Relaxed point defects in In7GaO12 (C2/c)

Each is one defect in a periodic cell, named by the atoms that it adds and removes. Nearby atoms may have rearranged, and its site needn't be the most stable one. Unless it was free, the lattice is the bulk crystal's, which may come from another functional.

Ni in place of one In atom (Ga4In27NiO48, charge -1, atomic moments summing to 1.9 μB), loosely relaxed in r2SCAN:
80
Lattice="-7.083 0 7.1203 0 -10.0448 0 7.0878 0 7.123" pbc="T T T"
In 1.486 -2.475 1.498
O 0.307 -8.699 1.568
O -0.335 -1.335 1.666
In -1.716 -7.886 1.758
O 0.05 -4.172 1.859
O -2.017 -6.319 3.224
O 2.033 -1.356 3.269
In 0.286 -0.001 3.278
O 1.611 -6.021 3.509
O -1.595 -9.072 3.611
In -0.284 -5.056 3.758
O -2.018 -3.685 3.834
O 2.017 -8.78 3.88
In -2.034 -7.528 5.103
In 5.066 -2.477 5.135
O 3.84 -6.441 5.197
O -3.27 -1.41 5.192
O -0.036 -0.851 5.237
O -3.853 -8.698 5.267
In 1.78 -7.25 5.335
O 3.227 -3.676 5.287
In 1.774 -2.103 5.331
In -5.327 -7.153 5.354
O -3.503 -5.879 5.422
O 0.327 -3.682 5.393
O 3.571 -0.848 5.413
O -0.276 -6.428 5.489
In -1.503 -2.494 5.562
O 1.526 -8.774 6.803
O -1.523 -8.706 6.843
O -5.568 -3.744 6.781
O 5.57 -3.701 6.839
In 3.839 -5.061 6.911
In -3.294 -0.028 6.908
O 5.207 -9.123 7.092
In 0.002 -5.026 7.12
O -1.933 -4.035 7.071
O -5.201 -0.928 7.148
Ni -7.083 -0.004 7.119
Ga 0.003 -0.004 7.12
O 1.938 -6.017 7.168
In 3.299 -10.025 7.331
In -3.835 -4.991 7.329
O -5.564 -6.351 7.401
O -1.52 -1.277 7.438
O 1.528 -1.346 7.397
O 5.573 -6.308 7.459
In 1.507 -7.558 8.679
O -3.566 -9.203 8.827
O -0.322 -6.37 8.846
O 3.508 -4.173 8.817
O 0.282 -3.624 8.752
In -1.768 -7.948 8.909
In 5.333 -2.899 8.885
In -1.776 -2.802 8.905
O 0.041 -9.201 9.003
O 3.275 -8.641 9.048
O -3.223 -6.376 8.954
O -3.835 -3.612 9.043
O 3.859 -1.354 8.973
In -5.061 -7.575 9.105
In 2.04 -2.523 9.137
O 2.023 -6.367 10.406
O -2.011 -1.273 10.36
In 0.29 -4.996 10.482
O 1.6 -0.98 10.63
In -3.539 -5.026 10.68
Ga 3.547 -5.026 10.681
O -1.605 -4.031 10.731
Ga -3.539 -0.004 10.68
In 3.547 -0.004 10.681
O -2.028 -8.696 10.97
O 2.023 -3.734 11.016
In -0.281 -0.006 10.963
O -0.045 -5.88 12.381
In 1.722 -2.166 12.483
O 0.34 -8.717 12.575
In -1.48 -7.577 12.741
O -0.301 -1.353 12.672
Ga 0.005 -5.026 14.242

Ni in place of one In atom (Ga4In27NiO48, charge +1), loosely relaxed in r2SCAN:
80
Lattice="-7.083 0 7.1203 0 -10.0448 0 7.0878 0 7.123" pbc="T T T"
O 0.348 -8.803 1.429
O -0.331 -1.243 1.458
In -1.711 -7.872 1.766
O 0.04 -4.104 1.854
O -1.998 -6.306 3.217
O 2.004 -1.356 3.24
In 0.296 -0.005 3.279
O 1.606 -6.022 3.472
O -1.564 -9.065 3.572
O 2 -8.77 3.827
In -0.276 -5.029 3.758
O -2.019 -3.652 3.816
In -2.015 -7.508 5.097
In 5.045 -2.478 5.142
O -3.849 -8.687 5.237
O 3.837 -6.455 5.193
O -3.306 -1.394 5.243
O -0.047 -0.859 5.22
In 1.768 -7.246 5.317
O 3.225 -3.67 5.281
In 1.758 -2.115 5.329
In -5.295 -7.141 5.372
O -3.494 -5.87 5.422
O 0.321 -3.678 5.39
O 3.559 -0.83 5.399
O -0.265 -6.416 5.473
In -1.514 -2.496 5.571
O 1.543 -8.785 6.781
O -1.514 -8.694 6.832
O -5.561 -3.712 6.777
O 5.582 -3.714 6.813
In -3.272 -10.034 6.9
In 3.822 -5.067 6.898
O 5.342 -9.242 7.117
Ga -7.077 -5.024 7.114
In 0.008 -5.023 7.114
O -1.922 -4.025 7.073
O -5.323 -0.807 7.112
Ni -7.076 0 7.113
Ga 0.009 -0.001 7.112
O 1.939 -6.021 7.154
In -3.805 -4.98 7.329
In 3.288 -0.012 7.327
O -5.565 -6.331 7.416
O 1.53 -1.352 7.395
O -1.525 -1.261 7.446
O 5.579 -6.334 7.451
In -5.581 -2.483 8.606
In 1.531 -7.551 8.657
O -3.541 -9.217 8.828
O -0.303 -6.369 8.838
O 3.511 -4.176 8.805
O 0.284 -3.629 8.754
In -1.74 -7.933 8.899
O -3.207 -6.376 8.947
In 5.311 -2.904 8.857
In -1.749 -2.801 8.909
O 0.064 -9.189 9.006
O 3.323 -8.653 8.987
O -3.818 -3.593 9.035
O 3.865 -1.357 8.992
In -5.027 -7.569 9.086
In 2.032 -2.537 9.132
O 2.037 -6.394 10.412
O -1.979 -1.279 10.4
In 0.294 -5.017 10.469
In -3.532 -5.024 10.675
Ga 3.553 -5.023 10.674
O 1.579 -0.981 10.657
Ga -3.533 -0.003 10.673
In 3.551 -0.001 10.677
O -1.588 -4.025 10.756
In -0.28 -10.04 10.948
O -1.987 -8.691 10.988
O 2.017 -3.741 11.011
O -0.024 -5.945 12.372
In 1.728 -2.175 12.462
In -1.485 -7.565 12.742
O 0.348 -8.804 12.773
O -0.331 -1.24 12.802

Ni in place of one In atom (Ga4In27NiO48, atomic moments summing to 1 μB), loosely relaxed in r2SCAN:
80
Lattice="-7.083 0 7.1203 0 -10.0448 0 7.0878 0 7.123" pbc="T T T"
In 1.417 -2.553 1.549
O 0.262 -8.708 1.617
O -0.471 -1.474 1.725
O -0.203 -4.086 1.825
O -2.021 -6.312 3.247
O 1.974 -1.339 3.256
In 0.257 -0.002 3.345
Ga 3.528 -10.032 3.546
O 1.561 -5.972 3.47
In 3.525 -5.016 3.549
O -1.606 -9.061 3.61
Ga -3.484 -4.988 3.584
In -3.504 -0.044 3.566
In -0.327 -4.998 3.761
O 2.001 -8.753 3.875
O -2.025 -3.635 3.874
In -2.037 -7.519 5.122
In 5.038 -2.495 5.09
O 3.811 -6.409 5.181
O -3.281 -1.402 5.228
O -3.866 -8.702 5.282
In 1.768 -7.211 5.336
O 3.204 -3.668 5.258
In 1.767 -2.097 5.335
O -0.035 -0.838 5.278
O -3.501 -5.872 5.441
O 0.332 -3.667 5.414
O 3.571 -0.839 5.394
O -0.274 -6.409 5.491
In -1.502 -2.493 5.582
O 1.536 -8.751 6.798
O -1.525 -8.7 6.847
O -5.601 -3.755 6.8
O 5.558 -3.628 6.806
In 3.863 -4.997 6.912
In -3.281 -0.028 6.923
Ga 0.008 -10.031 7.126
O 5.141 -9.059 7.06
In 0.011 -5.016 7.124
Ga 7.022 -4.988 7.096
O -1.936 -4.037 7.098
In 7.038 -0.044 7.104
O 1.976 -5.971 7.202
O -5.198 -1.003 7.189
In -3.846 -4.993 7.339
In 3.279 -0.001 7.326
O -5.606 -6.352 7.408
O 5.558 -6.31 7.425
O 1.559 -1.338 7.415
O -1.513 -1.268 7.45
In 1.53 -7.548 8.675
O 0.325 -3.611 8.747
O -3.598 -9.187 8.815
O -0.311 -6.372 8.839
O 3.742 -4.082 8.846
In -1.774 -7.93 8.896
In 5.311 -7.832 8.897
Ni 5.31 -2.878 8.892
In -1.774 -2.805 8.897
O 4.006 -1.47 8.942
O 0.051 -9.186 8.977
O -3.237 -6.372 8.954
O -3.873 -3.611 9.048
O 3.272 -8.707 9.055
In -5.078 -7.551 9.117
In 2.119 -2.552 9.122
O -2.034 -1.268 10.342
O 2.06 -6.352 10.385
In 0.3 -4.994 10.454
O 1.649 -1.002 10.601
O -1.61 -4.039 10.695
O -2.023 -8.7 10.946
In -0.267 -0.026 10.868
O 2.054 -3.756 10.993
O -0.044 -5.872 12.354
O 0.321 -8.701 12.509
In 1.771 -7.124 12.458
In 1.77 -2.224 12.457
O -0.267 -1.402 12.561
In -1.509 -7.518 12.671

Ni in place of one In atom (Ga4In27NiO48, charge +3), loosely relaxed in r2SCAN:
80
Lattice="-7.083 0 7.1203 0 -10.0448 0 7.0878 0 7.123" pbc="T T T"
In 1.502 -2.522 1.547
O 0.259 -8.664 1.667
In -1.759 -7.845 1.773
O 0.045 -4.176 1.837
O -0.331 -1.339 1.758
O 2.044 -1.346 3.266
In 0.307 -10.016 3.376
O -2.082 -6.386 3.36
In 3.499 -5.011 3.599
O 1.456 -6.096 3.657
In -0.327 -5.014 3.698
O -1.579 -8.895 3.773
O 2.101 -8.799 3.824
O -2.051 -3.717 3.818
Ni -2.241 -7.458 4.895
In 5.056 -2.516 5.11
O -3.691 -8.59 5.222
O 3.845 -6.446 5.202
O -3.265 -1.371 5.164
In -5.313 -7.111 5.345
O 3.203 -3.711 5.301
In 1.79 -2.17 5.295
O -0.013 -0.909 5.256
In 1.891 -7.362 5.351
O -3.374 -5.994 5.446
O 0.275 -3.8 5.392
O 3.597 -0.886 5.413
In -1.523 -2.51 5.539
O -0.585 -6.915 5.804
O -1.382 -7.916 6.49
O 1.539 -8.849 6.798
O -5.539 -3.757 6.786
O 5.561 -3.695 6.835
In 3.813 -5.073 6.909
In -3.321 -0.058 6.873
O 5.175 -9.056 7.068
O 1.846 -6.054 7.092
O -1.945 -3.994 7.077
In 7.074 -0.017 7.124
In -0.008 -4.972 7.201
O -5.169 -0.988 7.155
Ga 0.165 -0.176 7.161
In 3.322 -0.019 7.318
O -5.547 -6.368 7.393
In -3.813 -5.007 7.357
O 1.591 -1.442 7.38
O -1.519 -1.148 7.389
O 5.567 -6.293 7.498
O -3.486 -9.108 8.682
In 1.499 -7.559 8.671
O 3.493 -4.213 8.816
O 0.258 -3.571 8.791
O -0.068 -9.18 8.854
O -0.316 -6.349 8.872
In 5.315 -2.919 8.86
In -1.805 -2.781 8.906
O 3.281 -8.645 9.038
In -1.793 -7.837 9.025
O -3.279 -6.336 9.042
O 3.891 -1.35 8.972
In -5.07 -7.547 9.12
O -3.842 -3.628 9.068
In 2.065 -2.542 9.157
O -2.012 -1.261 10.33
O 2.023 -6.363 10.417
In 0.257 -4.973 10.505
In 3.576 -10.042 10.648
O 1.619 -0.95 10.608
Ga 3.497 -5.015 10.668
O -1.635 -4.032 10.73
Ga -3.508 -0.039 10.693
In -0.276 -0.022 10.864
O -2.001 -8.71 10.983
O 2.027 -3.753 11.027
O -0.04 -5.875 12.4
O 0.399 -8.713 12.507
In 1.745 -2.211 12.453
O -0.28 -1.395 12.59
In -1.462 -7.524 12.71
Ga 0.006 -5.012 14.228

Ni in place of one In atom (Ga4In27NiO48, charge -3, atomic moments summing to 2 μB), loosely relaxed in r2SCAN:
80
Lattice="-7.083 0 7.1203 0 -10.0448 0 7.0878 0 7.123" pbc="T T T"
O 0.272 -8.66 1.618
In 1.422 -2.554 1.561
O -0.387 -1.396 1.735
O -0.049 -4.165 1.835
O -2.025 -6.306 3.242
O 2.021 -1.349 3.276
In 0.263 -0.011 3.322
O 1.591 -6.003 3.496
Ga -3.506 -4.987 3.546
In -3.501 -0.051 3.536
O -1.598 -9.052 3.613
In 3.531 -5.014 3.559
Ga 3.536 0 3.558
In -0.31 -5.013 3.738
O -2.022 -3.646 3.832
O 2.01 -8.772 3.877
In -2.039 -7.516 5.114
In 5.048 -2.502 5.132
O 3.819 -6.413 5.194
O -3.273 -1.404 5.21
O -3.863 -8.707 5.272
In 1.771 -7.232 5.339
O 3.211 -3.675 5.283
In 1.772 -2.1 5.339
O -0.041 -0.842 5.26
O -3.498 -5.865 5.422
O 0.335 -3.675 5.394
O 3.584 -0.842 5.416
O -0.278 -6.41 5.484
In -1.504 -2.501 5.546
O 1.531 -8.771 6.8
O -1.518 -8.698 6.844
O -5.577 -3.752 6.788
O 5.566 -3.646 6.847
In 3.853 -5.013 6.94
In -3.272 -0.027 6.912
Ga 0.008 -10.043 7.119
O 5.141 -9.052 7.064
In 0.013 -5.014 7.118
Ga 7.05 -4.988 7.132
O -1.932 -4.029 7.077
In 7.045 -0.05 7.141
O 1.953 -6.003 7.182
O -5.164 -1.002 7.185
In -3.836 -4.989 7.327
O -5.576 -6.362 7.397
O 5.571 -6.307 7.434
O -1.512 -1.269 7.44
O 1.523 -1.349 7.401
In 3.279 -0.01 7.355
In 1.52 -7.546 8.678
O -3.586 -9.192 8.819
O -0.32 -6.364 8.844
O 3.595 -4.164 8.844
O 0.308 -3.61 8.751
In -1.77 -7.931 8.899
In 5.316 -7.825 8.9
Ni 5.315 -2.935 8.901
In -1.769 -2.799 8.898
O 3.929 -1.397 8.942
O 0.048 -9.191 8.98
O -3.223 -6.365 8.952
O -3.846 -3.608 9.045
O 3.273 -8.658 9.059
In -5.06 -7.546 9.119
In 2.121 -2.554 9.115
O 2.038 -6.361 10.4
O -2.023 -1.27 10.358
In 0.297 -4.989 10.469
O 1.625 -1.001 10.613
O -1.607 -4.029 10.719
In -0.267 -0.026 10.886
O -2.023 -8.699 10.956
O 2.035 -3.751 11.01
O -0.043 -5.866 12.374
O 0.326 -8.708 12.527
In 1.775 -7.131 12.46
In 1.773 -2.216 12.461
O -0.269 -1.402 12.589
In -1.5 -7.517 12.684

Ni in place of one In atom (Ga4In27NiO48, charge +2, atomic moments summing to 0.9 μB), loosely relaxed in r2SCAN:
80
Lattice="-7.083 0 7.1203 0 -10.0448 0 7.0878 0 7.123" pbc="T T T"
In 1.44 -2.546 1.547
O 0.259 -8.72 1.619
O -0.486 -1.539 1.737
O -0.219 -4.123 1.82
O -2.016 -6.276 3.251
O 1.965 -1.344 3.256
In 0.258 -10.039 3.356
Ga 3.521 -10.021 3.542
O 1.577 -5.967 3.466
O -1.609 -9.056 3.609
Ga -3.536 -5.045 3.557
In -3.505 -0.04 3.569
O -1.951 -3.471 3.653
In -0.294 -5.025 3.763
O 1.998 -8.752 3.875
In -2.033 -7.524 5.128
In 5.016 -2.451 5.104
O 3.812 -6.406 5.186
O -3.272 -1.426 5.223
O -3.863 -8.707 5.287
In 1.768 -7.22 5.337
O 3.235 -3.667 5.298
In 1.767 -2.097 5.338
O -0.026 -0.83 5.287
O -3.493 -5.85 5.416
O 0.298 -3.664 5.377
O 3.558 -0.832 5.387
O -0.275 -6.404 5.486
In -1.483 -2.451 5.57
O 1.538 -8.751 6.8
O -1.524 -8.701 6.849
O -5.624 -3.764 6.813
In 3.83 -5.025 6.911
In -3.285 -0.022 6.927
O -1.946 -4.007 7.048
O 5.487 -3.468 7.023
Ga 0.014 -10.019 7.13
O 5.144 -9.052 7.064
In -0.01 -5.02 7.128
Ga 7.071 -5.044 7.116
In 7.038 -0.038 7.104
O 1.958 -5.97 7.205
O -5.203 -1.008 7.176
In 3.277 -10.038 7.317
In -3.836 -4.997 7.335
O -5.59 -6.372 7.404
O 5.553 -6.274 7.423
O 1.569 -1.34 7.418
O -1.51 -1.26 7.453
In 1.519 -7.56 8.674
O 0.309 -3.615 8.75
O -3.599 -9.19 8.817
O -0.317 -6.367 8.845
In -1.775 -7.928 8.897
In 5.312 -7.831 8.898
O -3.232 -6.367 8.948
O 3.752 -4.125 8.856
Ni 5.311 -2.965 8.9
In -1.774 -2.805 8.897
O 4.02 -1.54 8.935
O 0.05 -9.191 8.977
O -3.858 -3.614 9.045
O 3.275 -8.72 9.055
In -5.068 -7.561 9.12
In 2.095 -2.547 9.125
O -2.039 -1.261 10.34
O 2.042 -6.37 10.388
In 0.286 -4.997 10.458
O 1.652 -1.008 10.618
In -3.538 -5.021 10.666
O -1.604 -4.009 10.746
O -2.024 -8.703 10.946
In -0.264 -0.023 10.865
O 2.074 -3.765 10.983
O -0.055 -5.85 12.377
O 0.315 -8.704 12.506
In 1.771 -7.138 12.458
In 1.769 -2.242 12.459
O -0.278 -1.424 12.57
In -1.515 -7.523 12.665

One O vacancy (Ga4In28O47), relaxed in r2SCAN:
79
Lattice="-7.083 0 7.1203 0 -10.0448 0 7.0878 0 7.123" pbc="T T T"
In 0.008 -10.038 0.019
Ga -0.006 -5.016 0.029
In 1.528 -2.554 1.548
O 0.272 -8.643 1.662
O -0.303 -1.341 1.731
In -1.774 -7.81 1.825
O 0.023 -4.163 1.88
O -2.125 -6.263 3.34
O 2.032 -1.356 3.28
In 0.288 -10.016 3.361
O 1.591 -6.011 3.535
In -3.531 -10.028 3.583
Ga 3.548 -0.01 3.569
O -1.6 -9.009 3.654
In -0.299 -5.039 3.792
O -2.048 -3.665 3.816
O 2.032 -8.779 3.908
In 5.049 -2.495 5.109
In -2.063 -7.505 5.202
O 3.825 -6.429 5.192
O -3.251 -1.392 5.205
O -3.869 -8.689 5.313
O 3.219 -3.674 5.265
In 1.776 -2.099 5.335
O -0.036 -0.847 5.263
In 1.771 -7.238 5.356
In -5.311 -7.118 5.422
O 0.328 -3.669 5.391
In -5.303 -2.215 5.361
O 3.587 -0.85 5.437
O -0.283 -6.418 5.507
In -1.495 -2.492 5.569
O 1.522 -8.756 6.824
O -5.564 -3.772 6.785
O 5.566 -3.674 6.843
O -1.499 -8.731 6.88
In 3.833 -5.042 6.87
In -3.244 -0.041 6.941
O -1.906 -4.052 7.041
Ga 0.008 -10.044 7.139
O 5.158 -9.045 7.106
In 0.025 -5.016 7.14
O 1.947 -6.008 7.194
In -3.771 -5.121 7.219
O -5.142 -0.994 7.181
In 3.264 -9.997 7.339
O 1.522 -1.325 7.397
O -5.635 -6.374 7.46
O 5.541 -6.285 7.492
O -1.503 -1.292 7.457
In 1.515 -7.539 8.711
O 3.483 -4.111 8.749
O -3.576 -9.207 8.842
O 0.285 -3.616 8.775
In -1.76 -7.945 8.931
O -0.29 -6.369 8.892
In 5.329 -2.877 8.88
In -1.787 -2.83 8.897
O 0.058 -9.191 9.015
O -3.215 -6.398 8.992
O -3.808 -3.681 8.986
O 3.868 -1.318 8.972
O 3.268 -8.623 9.077
In 2.014 -2.466 9.132
In -5.042 -7.555 9.162
O -2.021 -1.286 10.36
O 2.089 -6.321 10.493
In 0.289 -4.984 10.506
Ga 3.527 -4.932 10.483
In -3.549 -5.027 10.661
O -1.608 -4.039 10.736
O 1.617 -0.975 10.663
In -0.284 -0.025 10.919
O -2.014 -8.715 10.987
O 2.053 -3.728 10.996
O -0.047 -5.876 12.403
O 0.335 -8.687 12.545
O -0.276 -1.397 12.627
In -1.502 -7.524 12.715
